Relaxed surfaces of VSi2 (P6422)

Miller indices refer to the conventional cell with roughly a = 4.6 Å, c = 6.4 Å. A slab's termination, or an adsorbate's site, needn't be the most stable one. Unless it was free, the lattice is the bulk crystal's, which may come from another functional.

A (0001) slab (12 Si and 6 V atoms), relaxed in RPBE:
18
Lattice="4.5926 0 0 -2.2963 3.9773 0 0 0 25.2246" pbc="T T F"
Si 3.394 0.661 7.214
Si -1.098 3.317 7.214
V 1.148 1.989 7.357
V 2.296 0 9.43
Si -0.005 1.286 9.393
Si 2.302 2.691 9.393
Si 1.119 0.654 11.545
V -1.148 1.989 11.541
Si 1.177 3.323 11.545
Si 3.474 0.654 13.68
V 1.148 1.989 13.684
Si -1.177 3.323 13.68
V 2.296 0 15.794
Si 0.005 1.286 15.831
Si 2.291 2.691 15.831
V -1.148 1.989 17.868
Si 1.199 0.661 18.011
Si 1.098 3.317 18.011

A (0001) slab with CH3 added as an adsorbate (1 C, 3 H, 36 Si and 18 V atoms), relaxed in RPBE with the first 27 atoms held:
58
Lattice="0 7.9546 0 -6.8888 3.9773 0 0 0 25.2246" pbc="T T F"
Si -5.69 3.317 5.964
Si -1.098 3.317 5.964
Si -3.495 4.638 5.964
Si -3.394 7.294 5.964
Si -5.791 8.615 5.964
Si -1.199 8.615 5.964
V -3.444 1.989 6.107
V -5.741 5.966 6.107
V -1.148 5.966 6.107
Si -0.005 1.286 8.143
Si -2.291 2.691 8.143
Si -2.302 5.264 8.143
Si -4.587 6.668 8.143
Si -4.598 9.241 8.143
Si -6.883 10.645 8.143
V -4.593 3.977 8.18
V 0 3.977 8.18
V -2.296 7.955 8.18
V -1.148 1.989 10.291
Si -3.415 3.323 10.295
Si -5.77 4.631 10.295
Si -1.177 4.631 10.295
V -3.444 5.966 10.291
Si -5.712 7.301 10.295
Si -1.119 7.301 10.295
Si -3.474 8.609 10.295
V -5.741 9.943 10.291
Si -1.117 0.656 12.429
V -3.444 1.987 12.436
Si -3.419 4.628 12.416
V -5.735 5.968 12.423
V -1.145 5.967 12.431
Si -3.474 7.3 12.43
Si -5.769 11.276 12.433
Si -1.158 3.327 12.451
Si -5.726 8.604 12.45
V -4.59 3.977 14.55
Si -2.285 5.264 14.534
V -2.294 7.959 14.545
Si -2.312 2.686 14.572
Si -6.868 5.256 14.57
Si -4.604 6.677 14.564
Si -0.004 6.677 14.582
Si -4.582 9.24 14.587
V -6.866 7.933 14.674
V -1.156 1.986 16.57
V -3.412 5.987 16.551
V -5.712 10.001 16.607
Si -5.681 4.677 16.748
Si -1.216 4.791 16.691
Si -3.433 8.602 16.74
Si -3.441 3.312 16.754
Si -1.166 7.34 16.77
Si -5.634 7.176 17.034
C -5.991 7.484 18.934
H -5.988 8.551 19.211
H -0.072 3.096 19.257
H -5.196 6.984 19.51

A (0001) slab with CH3 added as an adsorbate (1 C, 3 H, 36 Si and 18 V atoms), relaxed in RPBE with the first 27 atoms held:
58
Lattice="0 7.9546 0 -6.8888 3.9773 0 0 0 25.2246" pbc="T T F"
Si -5.69 3.317 5.964
Si -1.098 3.317 5.964
Si -3.495 4.638 5.964
Si -3.394 7.294 5.964
Si -5.791 8.615 5.964
Si -1.199 8.615 5.964
V -3.444 1.989 6.107
V -5.741 5.966 6.107
V -1.148 5.966 6.107
Si -0.005 1.286 8.143
Si -2.291 2.691 8.143
Si -2.302 5.264 8.143
Si -4.587 6.668 8.143
Si -4.598 9.241 8.143
Si -6.883 10.645 8.143
V -4.593 3.977 8.18
V 0 3.977 8.18
V -2.296 7.955 8.18
V -1.148 1.989 10.291
Si -3.415 3.323 10.295
Si -5.77 4.631 10.295
Si -1.177 4.631 10.295
V -3.444 5.966 10.291
Si -5.712 7.301 10.295
Si -1.119 7.301 10.295
Si -3.474 8.609 10.295
V -5.741 9.943 10.291
Si -1.124 0.65 12.41
V -3.446 1.989 12.426
Si -1.178 3.325 12.431
Si -3.429 4.627 12.443
V -5.742 5.969 12.43
V -1.146 5.968 12.437
Si -3.478 7.299 12.426
Si -5.71 8.614 12.441
Si -5.755 3.326 12.453
Si -0.002 1.284 14.53
V -2.289 7.941 14.528
Si -2.309 2.691 14.556
V -4.575 3.97 14.644
V -0.008 3.973 14.556
Si -2.283 5.262 14.572
Si -4.607 6.675 14.57
Si -0.001 6.66 14.595
Si -4.577 9.236 14.604
V -1.126 2.028 16.556
V -3.404 6.027 16.579
V -5.739 9.957 16.642
Si -5.764 4.882 16.666
Si -3.298 8.608 16.734
Si -1.154 4.654 16.768
Si -1.138 7.309 16.759
Si -5.73 7.408 16.778
Si -3.384 3.307 16.924
C -4.223 3.063 18.696
H -5.176 10.418 18.734
H -4.461 4.003 19.212
H -3.508 2.48 19.298

A (0001) slab with CH3 added as an adsorbate (1 C, 3 H, 36 Si and 18 V atoms), relaxed in RPBE with the first 27 atoms held:
58
Lattice="0 7.9546 0 -6.8888 3.9773 0 0 0 25.2246" pbc="T T F"
Si -5.69 3.317 5.964
Si -1.098 3.317 5.964
Si -3.495 4.638 5.964
Si -3.394 7.294 5.964
Si -5.791 8.615 5.964
Si -1.199 8.615 5.964
V -3.444 1.989 6.107
V -5.741 5.966 6.107
V -1.148 5.966 6.107
Si -0.005 1.286 8.143
Si -2.291 2.691 8.143
Si -2.302 5.264 8.143
Si -4.587 6.668 8.143
Si -4.598 9.241 8.143
Si -6.883 10.645 8.143
V -4.593 3.977 8.18
V 0 3.977 8.18
V -2.296 7.955 8.18
V -1.148 1.989 10.291
Si -3.415 3.323 10.295
Si -5.77 4.631 10.295
Si -1.177 4.631 10.295
V -3.444 5.966 10.291
Si -5.712 7.301 10.295
Si -1.119 7.301 10.295
Si -3.474 8.609 10.295
V -5.741 9.943 10.291
Si -1.112 0.655 12.435
V -3.441 1.991 12.434
Si -1.183 3.323 12.433
Si -3.417 4.626 12.426
V -5.744 5.964 12.435
V -1.148 5.967 12.435
Si -3.474 7.304 12.427
Si -5.713 8.604 12.426
Si -5.771 11.283 12.429
V -4.592 3.978 14.541
V -0.003 3.979 14.536
V -2.297 7.956 14.535
Si -0.023 1.313 14.629
Si -2.274 2.666 14.621
Si -2.296 5.257 14.566
Si -4.606 6.664 14.571
Si -0.006 6.678 14.576
Si -4.586 9.249 14.565
V -3.442 5.97 16.599
V -5.738 9.939 16.604
Si -1.096 4.707 16.722
Si -5.754 7.319 16.744
Si -1.205 7.286 16.745
Si -3.466 8.566 16.727
Si -3.496 3.33 16.753
Si -5.66 4.607 16.758
V -1.16 1.991 16.93
C -1.158 1.999 19.057
H -0.304 1.412 19.431
H -2.077 1.548 19.459
H -1.067 3.019 19.456
